Relaxed surfaces of Ba32Ga12O (P-1)

Miller indices refer to the conventional cell with roughly a = 15.1 Å, b = 11.7 Å, c = 11.4 Å, alpha = 75.2°, beta = 73.4°, gamma = 78.9°. A slab's termination, or an adsorbate's site, needn't be the most stable one. Unless it was free, the lattice is the bulk crystal's, which may come from another functional.

A (001) slab (Ba32Ga12O), relaxed in RPBE with the first 15 atoms held:
45
Lattice="11.937 0 0 2.9791 15.2838 0 0 0 25.8543" pbc="T T F"
Ba 5.981 1.009 10.918
Ba 2.989 10.021 11.548
Ba 3.053 6.168 11.747
Ba 8.909 10.75 11.709
Ba 8.891 6.438 11.77
Ba 12.611 13.335 12.323
Ba 5.164 13.401 12.336
O 0 0 12.927
Ba 2.305 1.949 13.531
Ba 9.752 1.882 13.519
Ba 6.007 4.534 14.145
Ba 6.025 8.846 14.084
Ba 11.864 9.115 14.107
Ba 11.927 5.263 14.306
Ba 8.935 14.275 14.936
Ba 3.41 0.182 8.149
Ba 8.543 0.231 8.148
Ba 2.978 8.135 8.056
Ba 8.957 8.104 8.169
Ba 6 11.261 8.572
Ba 11.897 11.273 8.604
Ba 6.001 4.636 9.136
Ga 8.957 13.239 9.335
Ba 11.901 4.704 9.355
Ga 2.988 12.682 9.472
Ga 3.032 2.896 10.288
Ga 8.911 2.946 10.323
Ga 5.983 8.116 10.315
Ga 11.901 8.166 10.407
Ba 11.941 0.762 10.481
Ga 3.015 7.117 15.448
Ba 2.975 14.522 15.374
Ga 8.933 7.168 15.539
Ga 6.005 12.337 15.532
Ga 11.884 12.387 15.566
Ga 11.928 2.602 16.382
Ga 5.959 2.045 16.52
Ba 3.015 10.58 16.5
Ba 8.915 10.648 16.719
Ba 3.019 4.011 17.251
Ba 8.916 4.023 17.282
Ba 5.959 7.18 17.686
Ba 6.373 15.053 17.706
Ba 11.506 15.102 17.706
Ba 11.938 7.149 17.799
